Relaxed structures from a DFT study of CH3CO adsorbed on W(110)

They can include metastable forms and reference structures, such as a clean host or a free molecule. Learned potentials proposed many of the starting structures, and made any amorphous part.

A slab (C2H3OW64), relaxed in rev-vdW-DF2 with the first 32 atoms held:
70
Lattice="10.9878 0 0 -3.6626 10.3594 0 0 0 22.5" pbc="T T F"
W 0 0 6
W 2.747 0 6
W 5.494 0 6
W 8.241 0 6
W -0.916 2.59 6
W 1.831 2.59 6
W 4.578 2.59 6
W 7.325 2.59 6
W -1.831 5.18 6
W 0.916 5.18 6
W 3.663 5.18 6
W 6.41 5.18 6
W -2.747 7.769 6
W 0 7.769 6
W 2.747 7.769 6
W 5.494 7.769 6
W 0.916 1.295 8.243
W 3.663 1.295 8.243
W 6.41 1.295 8.243
W 9.156 1.295 8.243
W 0 3.885 8.243
W 2.747 3.885 8.243
W 5.494 3.885 8.243
W 8.241 3.885 8.243
W -0.916 6.475 8.243
W 1.831 6.475 8.243
W 4.578 6.475 8.243
W 7.325 6.475 8.243
W -1.831 9.064 8.243
W 0.916 9.064 8.243
W 3.663 9.064 8.243
W 6.41 9.064 8.243
W 2.764 0.009 10.472
W 1.827 2.597 10.491
W 4.574 2.584 10.492
W 7.327 2.584 10.486
W 10.071 2.589 10.483
W 0.906 5.187 10.487
W 3.656 5.179 10.489
W 6.383 5.159 10.453
W 9.144 5.184 10.494
W -2.746 7.775 10.508
W -0.007 7.777 10.498
W 2.748 7.77 10.49
W 5.502 7.761 10.503
W 4.588 10.349 10.487
W -3.648 10.35 10.508
W 1.84 10.358 10.489
W 0.925 1.35 12.639
W 3.662 1.291 12.646
W 5.487 3.886 12.642
W 8.245 3.868 12.647
W 6.419 1.288 12.652
W 9.183 1.276 12.65
W -0.02 3.919 12.65
W 2.749 3.894 12.659
W 7.285 6.378 12.691
W -0.925 6.521 12.695
W 1.812 6.483 12.652
W 4.568 6.464 12.66
W -1.771 9.101 12.729
W 0.928 9.075 12.661
W 3.685 9.054 12.656
W 6.397 9.085 12.719
C -2.522 7.348 14.205
O 7.864 8.687 14.234
H -1.37 6.109 15.562
C -2.02 6.998 15.584
H -1.456 7.838 16.02
H 8.113 6.766 16.244

A slab (C2H3OW64), relaxed in rev-vdW-DF2 with the first 32 atoms held:
70
Lattice="10.9878 0 0 -3.6626 10.3594 0 0 0 22.5" pbc="T T F"
W 0 0 6
W 2.747 0 6
W 5.494 0 6
W 8.241 0 6
W -0.916 2.59 6
W 1.831 2.59 6
W 4.578 2.59 6
W 7.325 2.59 6
W -1.831 5.18 6
W 0.916 5.18 6
W 3.663 5.18 6
W 6.41 5.18 6
W -2.747 7.769 6
W 0 7.769 6
W 2.747 7.769 6
W 5.494 7.769 6
W 0.916 1.295 8.243
W 3.663 1.295 8.243
W 6.41 1.295 8.243
W 9.156 1.295 8.243
W 0 3.885 8.243
W 2.747 3.885 8.243
W 5.494 3.885 8.243
W 8.241 3.885 8.243
W -0.916 6.475 8.243
W 1.831 6.475 8.243
W 4.578 6.475 8.243
W 7.325 6.475 8.243
W -1.831 9.064 8.243
W 0.916 9.064 8.243
W 3.663 9.064 8.243
W 6.41 9.064 8.243
W 0.001 0.005 10.508
W 2.74 0.008 10.498
W 5.495 0.001 10.49
W -0.901 2.581 10.508
W 1.848 2.599 10.472
W 4.587 2.588 10.489
W 7.335 2.579 10.487
W 0.912 5.186 10.491
W 3.658 5.174 10.492
W 6.411 5.174 10.486
W 9.155 5.179 10.483
W 5.468 7.748 10.453
W -0.01 7.777 10.487
W 2.74 7.769 10.489
W 8.228 7.773 10.494
W 4.586 10.351 10.503
W 0.009 3.939 12.639
W 2.747 3.881 12.646
W 4.571 6.476 12.642
W 7.33 6.458 12.647
W 0.976 1.332 12.728
W 3.675 1.305 12.662
W 6.432 1.284 12.656
W 9.144 1.315 12.719
W 5.503 3.878 12.652
W 8.268 3.866 12.65
W -0.936 6.508 12.65
W 1.833 6.484 12.659
W 6.369 8.968 12.691
W -1.842 9.11 12.695
W 0.896 9.073 12.652
W 3.652 9.053 12.66
O 10.612 0.917 14.232
C -3.438 9.935 14.204
H -2.302 8.688 15.568
C -2.94 9.585 15.585
H 1.301 0.06 16.015
H 7.192 9.371 16.248

A slab (C2H3OW64), relaxed in rev-vdW-DF2 with the first 32 atoms held:
70
Lattice="10.9878 0 0 -3.6626 10.3594 0 0 0 22.5" pbc="T T F"
W 0 0 6
W 2.747 0 6
W 5.494 0 6
W 8.241 0 6
W -0.916 2.59 6
W 1.831 2.59 6
W 4.578 2.59 6
W 7.325 2.59 6
W -1.831 5.18 6
W 0.916 5.18 6
W 3.663 5.18 6
W 6.41 5.18 6
W -2.747 7.769 6
W 0 7.769 6
W 2.747 7.769 6
W 5.494 7.769 6
W 0.916 1.295 8.243
W 3.663 1.295 8.243
W 6.41 1.295 8.243
W 9.156 1.295 8.243
W 0 3.885 8.243
W 2.747 3.885 8.243
W 5.494 3.885 8.243
W 8.241 3.885 8.243
W -0.916 6.475 8.243
W 1.831 6.475 8.243
W 4.578 6.475 8.243
W 7.325 6.475 8.243
W -1.831 9.064 8.243
W 0.916 9.064 8.243
W 3.663 9.064 8.243
W 6.41 9.064 8.243
W 2.737 0.004 10.499
W 5.484 0.007 10.487
W 8.233 0.002 10.491
W -0.902 2.579 10.508
W 1.826 2.587 10.508
W 4.57 2.601 10.494
W 7.325 2.591 10.483
W -1.818 5.174 10.487
W 0.926 5.175 10.503
W 3.674 5.212 10.453
W 6.415 5.18 10.486
W -2.742 7.762 10.488
W 0 7.768 10.49
W 2.745 7.776 10.489
W 5.498 7.776 10.492
W 7.323 10.34 10.473
W 9.108 1.268 12.639
W 5.511 3.885 12.646
W 4.575 6.481 12.642
W 6.413 9.066 12.646
W 0.901 1.225 12.73
W 3.616 1.289 12.696
W 6.371 1.302 12.65
W -0.024 3.89 12.719
W 8.267 3.865 12.65
W 2.824 3.955 12.69
W -0.898 6.457 12.656
W 1.838 6.488 12.66
W 7.334 6.468 12.652
W -1.837 9.049 12.662
W 0.901 9.081 12.652
W 3.655 9.06 12.659
C 2.303 2.521 14.205
O 0.839 2.639 14.234
H 3.856 1.867 15.572
C 2.798 2.171 15.587
H 2.2 1.354 16.021
H 2.717 3.054 16.245

A slab (C2H3OW64), relaxed in rev-vdW-DF2 with the first 32 atoms held:
70
Lattice="10.9878 0 0 -3.6626 10.3594 0 0 0 22.5" pbc="T T F"
W 0 0 6
W 2.747 0 6
W 5.494 0 6
W 8.241 0 6
W -0.916 2.59 6
W 1.831 2.59 6
W 4.578 2.59 6
W 7.325 2.59 6
W -1.831 5.18 6
W 0.916 5.18 6
W 3.663 5.18 6
W 6.41 5.18 6
W -2.747 7.769 6
W 0 7.769 6
W 2.747 7.769 6
W 5.494 7.769 6
W 0.916 1.295 8.243
W 3.663 1.295 8.243
W 6.41 1.295 8.243
W 9.156 1.295 8.243
W 0 3.885 8.243
W 2.747 3.885 8.243
W 5.494 3.885 8.243
W 8.241 3.885 8.243
W -0.916 6.475 8.243
W 1.831 6.475 8.243
W 4.578 6.475 8.243
W 7.325 6.475 8.243
W -1.831 9.064 8.243
W 0.916 9.064 8.243
W 3.663 9.064 8.243
W 6.41 9.064 8.243
W 5.481 0.004 10.494
W 8.231 0.007 10.487
W 10.981 0 10.489
W -0.914 2.591 10.49
W 1.839 2.582 10.503
W 4.579 2.595 10.508
W 7.318 2.598 10.498
W -1.823 5.178 10.488
W 0.926 5.169 10.487
W 3.677 5.171 10.508
W 6.427 5.189 10.472
W 0.001 7.764 10.486
W 2.745 7.769 10.483
W 5.49 7.776 10.491
W 8.237 7.764 10.492
W -0.942 10.338 10.453
W 4.587 6.529 12.639
W 7.325 6.471 12.646
W 0.92 9.048 12.646
W -1.839 9.066 12.642
W 3.622 1.199 12.69
W 0.905 1.284 12.66
W 6.399 1.341 12.696
W 9.137 1.303 12.652
W 0.022 3.874 12.656
W 2.734 3.905 12.719
W 5.555 3.922 12.729
W 8.254 3.895 12.661
W -0.906 6.468 12.652
W 1.858 6.456 12.65
W 3.643 9.098 12.65
W 6.411 9.074 12.659
C 4.802 2.169 14.205
O 4.201 3.509 14.233
H 5.938 0.92 15.568
C 5.301 1.818 15.585
H 5.877 2.652 16.017
H 4.444 1.602 16.248
